Relaxed structures: P63/mmc TaS2(0001) on P63/mmc Nb2AlC(0001)

12 cells of TaS2(0001) on 13 of Nb2AlC(0001), with [1-100] along [7-5-20]; the film is strained by −3.0% and −3.0% in the plane and +2.5% along its normal. The learned potential PET-MAD placed the film on the substrate, for up to three pairs of terminations. DFT then relaxed up to 6 Å on each side of the interface, with the rest of the substrate held and the rest of the film rigid, and the same atoms of each slab alone.

The interface (26 Al, 26 C, 52 Nb, 48 S and 24 Ta atoms), relaxed in r2SCAN+rVV10:
176
Lattice="-3.0966 10.7269 0 -7.7415 -8.0452 0 0 0 38.4" pbc="T T F"
Al -7.737 -6.26 7.618
Al -6.189 -3.578 7.618
Al -7.737 -0.896 7.618
Al -4.64 -0.896 7.618
Al -1.544 -0.896 7.618
Al -9.285 1.786 7.618
Al -6.189 1.786 7.618
Al -3.092 1.786 7.618
Al -7.737 4.467 7.618
Al -4.64 4.467 7.618
Al -1.544 4.467 7.618
Al -6.189 7.149 7.618
Al -3.092 7.149 7.618
Nb -7.743 -4.472 9.833
Nb -4.646 -4.472 9.833
Nb -9.291 -1.79 9.833
Nb -6.194 -1.79 9.833
Nb -3.098 -1.79 9.833
Nb -7.743 0.892 9.833
Nb -4.646 0.892 9.833
Nb -1.549 0.892 9.833
Nb -9.291 3.574 9.833
Nb -6.194 3.574 9.833
Nb -3.098 3.574 9.833
Nb -4.646 6.255 9.833
Nb -3.098 8.937 9.833
C -6.194 -5.363 11.07
C -7.742 -2.681 11.07
C -4.646 -2.682 11.07
C -9.291 0 11.07
C -6.194 0 11.07
C -3.097 0 11.07
C -0.001 0 11.07
C -7.742 2.682 11.07
C -4.646 2.682 11.07
C -1.549 2.682 11.07
C -6.194 5.364 11.07
C -3.097 5.364 11.07
C -4.646 8.045 11.07
Nb -7.741 -6.257 12.323
Nb -6.193 -3.576 12.323
Nb -7.741 -0.894 12.323
Nb -4.645 -0.894 12.323
Nb -1.548 -0.894 12.323
Nb -9.29 1.788 12.323
Nb -6.193 1.788 12.323
Nb -3.097 1.788 12.323
Nb -7.742 4.47 12.323
Nb -4.645 4.47 12.323
Nb -1.548 4.47 12.323
Nb -6.193 7.151 12.323
Nb -3.097 7.151 12.323
Al -7.741 -4.47 14.553
Al -4.645 -4.47 14.553
Al -9.29 -1.788 14.553
Al -6.193 -1.788 14.553
Al -3.097 -1.788 14.553
Al -7.741 0.894 14.553
Al -4.645 0.894 14.553
Al -1.548 0.894 14.553
Al -9.29 3.576 14.553
Al -6.193 3.576 14.553
Al -3.097 3.576 14.553
Al -4.645 6.257 14.553
Al -3.097 8.939 14.553
Nb -7.732 -6.235 16.798
Nb -6.214 -3.577 16.805
Nb -7.713 -0.895 16.808
Nb -4.647 -0.856 16.8
Nb -1.542 -0.87 16.768
Nb -9.253 1.772 16.802
Nb -6.186 1.785 16.836
Nb -3.111 1.823 16.801
Nb -7.755 4.443 16.806
Nb -4.677 4.448 16.802
Nb -1.541 4.459 16.797
Nb -6.22 7.144 16.773
Nb -3.086 7.135 16.77
C -4.638 -2.67 18.014
C -9.273 -0.009 18.049
C -3.1 0.015 18.046
C -10.833 2.671 18.009
C -3.109 5.363 18.016
C -4.647 8.044 17.971
C -6.193 -5.395 18.077
C -7.717 -2.67 18.083
C -6.153 0.035 18.096
C -7.728 2.635 18.093
C -4.691 2.695 18.1
C -1.572 2.692 18.072
C -6.209 5.348 18.053
Nb -4.651 -4.496 19.204
Nb -9.27 -1.783 19.197
Nb -3.087 -1.815 19.177
Nb -1.561 0.9 19.194
Nb -4.63 6.275 19.179
Nb -3.123 8.941 19.173
Nb -7.747 -4.477 19.297
Nb -6.114 -1.756 19.252
Nb -9.302 3.493 19.258
Nb -3.15 3.62 19.258
Nb -7.709 0.805 19.394
Nb -4.573 0.968 19.402
Nb -6.286 3.595 19.407
S -7.248 -6.222 21.347
S -6.436 -3.187 21.34
S -5.788 -0.074 21.312
S -7.981 2.373 21.307
S -4.767 3.047 21.31
S -1.742 4.027 21.343
S -8.853 -0.832 21.439
S -2.575 0.773 21.438
S -7.093 5.406 21.433
S -3.302 -2.26 21.57
S -4.101 6.292 21.566
S -3.371 9.359 21.569
Ta -5.896 -4.948 23.025
Ta -8.227 -2.66 23.02
Ta -5.176 -1.797 23.049
Ta -7.495 0.495 22.993
Ta -4.402 1.284 22.994
Ta -1.305 2.228 23.027
Ta -9.773 2.711 23.044
Ta -6.631 3.569 22.991
Ta -3.572 4.439 23.047
Ta -2.069 -0.886 23.169
Ta -5.914 6.676 23.164
Ta -2.797 7.604 23.172
S -7.219 -6.239 24.597
S -6.447 -3.157 24.594
S -8.686 -0.889 24.642
S -5.708 0.003 24.587
S -2.608 0.94 24.642
S -7.953 2.269 24.584
S -4.869 3.083 24.585
S -1.761 4.02 24.598
S -7.226 5.296 24.639
S -3.396 -2.237 24.698
S -4.083 6.198 24.7
S -3.301 9.434 24.697
S -7.729 -4.472 27.594
S -4.632 -3.578 27.594
S -6.954 -1.343 27.594
S -3.858 -0.449 27.594
S -0.761 0.445 27.594
S -9.277 0.892 27.594
S -6.18 1.786 27.594
S -3.084 2.68 27.594
S -8.503 4.021 27.594
S -5.406 4.914 27.594
S -2.31 5.808 27.594
S -4.632 8.043 27.594
Ta -5.921 -4.916 29.173
Ta -8.243 -2.681 29.173
Ta -5.147 -1.788 29.173
Ta -2.05 -0.894 29.173
Ta -7.469 0.447 29.173
Ta -4.372 1.341 29.173
Ta -1.276 2.235 29.173
Ta -9.792 2.682 29.173
Ta -6.695 3.576 29.173
Ta -3.598 4.47 29.173
Ta -5.921 6.705 29.173
Ta -2.824 7.598 29.173
S -7.726 -4.469 30.762
S -4.63 -3.575 30.762
S -6.952 -1.34 30.762
S -3.856 -0.446 30.762
S -0.759 0.448 30.762
S -9.275 0.895 30.762
S -6.178 1.789 30.762
S -3.081 2.682 30.762
S -8.501 4.023 30.762
S -5.404 4.917 30.762
S -2.307 5.811 30.762
S -4.63 8.046 30.762

The strained slab of P63/mmc TaS2(0001) alone (48 S and 24 Ta atoms), relaxed in r2SCAN+rVV10:
72
Lattice="-3.0966 10.7269 0 -7.7415 -8.0452 0 0 0 22.4" pbc="T T F"
S -7.209 -6.264 6.534
S -6.436 -3.134 6.534
S -3.339 -2.241 6.535
S -8.758 -0.901 6.535
S -5.661 -0.007 6.534
S -2.565 0.887 6.534
S -7.985 2.229 6.534
S -4.888 3.123 6.534
S -1.791 4.017 6.534
S -7.21 5.357 6.534
S -4.113 6.251 6.535
S -3.339 9.38 6.535
Ta -5.919 -4.922 8.124
Ta -8.242 -2.687 8.125
Ta -5.145 -1.794 8.125
Ta -2.048 -0.9 8.126
Ta -7.467 0.442 8.124
Ta -4.372 1.336 8.124
Ta -1.274 2.229 8.124
Ta -9.79 2.677 8.125
Ta -6.694 3.57 8.125
Ta -3.597 4.464 8.125
Ta -5.92 6.699 8.125
Ta -2.823 7.593 8.126
S -7.207 -6.261 9.704
S -6.434 -3.133 9.704
S -3.337 -2.239 9.704
S -8.756 -0.898 9.703
S -5.659 -0.004 9.703
S -2.563 0.89 9.703
S -7.982 2.23 9.703
S -4.886 3.125 9.703
S -1.789 4.018 9.704
S -7.208 5.359 9.703
S -4.111 6.253 9.704
S -3.337 9.382 9.704
S -7.719 -4.465 12.698
S -4.622 -3.571 12.698
S -6.945 -1.337 12.698
S -3.848 -0.443 12.698
S -0.752 0.451 12.698
S -9.267 0.898 12.698
S -6.171 1.792 12.698
S -3.074 2.686 12.698
S -8.493 4.027 12.698
S -5.396 4.921 12.698
S -2.3 5.815 12.698
S -4.622 8.049 12.698
Ta -5.911 -4.91 14.277
Ta -8.234 -2.675 14.277
Ta -5.137 -1.781 14.277
Ta -2.04 -0.887 14.277
Ta -7.459 0.453 14.277
Ta -4.363 1.348 14.277
Ta -1.266 2.241 14.277
Ta -9.782 2.688 14.277
Ta -6.685 3.582 14.277
Ta -3.589 4.476 14.277
Ta -5.911 6.711 14.277
Ta -2.814 7.605 14.277
S -7.717 -4.463 15.866
S -4.62 -3.569 15.866
S -6.942 -1.334 15.866
S -3.846 -0.44 15.866
S -0.749 0.454 15.866
S -9.265 0.901 15.866
S -6.168 1.795 15.866
S -3.072 2.689 15.866
S -8.491 4.03 15.866
S -5.394 4.923 15.866
S -2.298 5.817 15.866
S -4.62 8.052 15.866
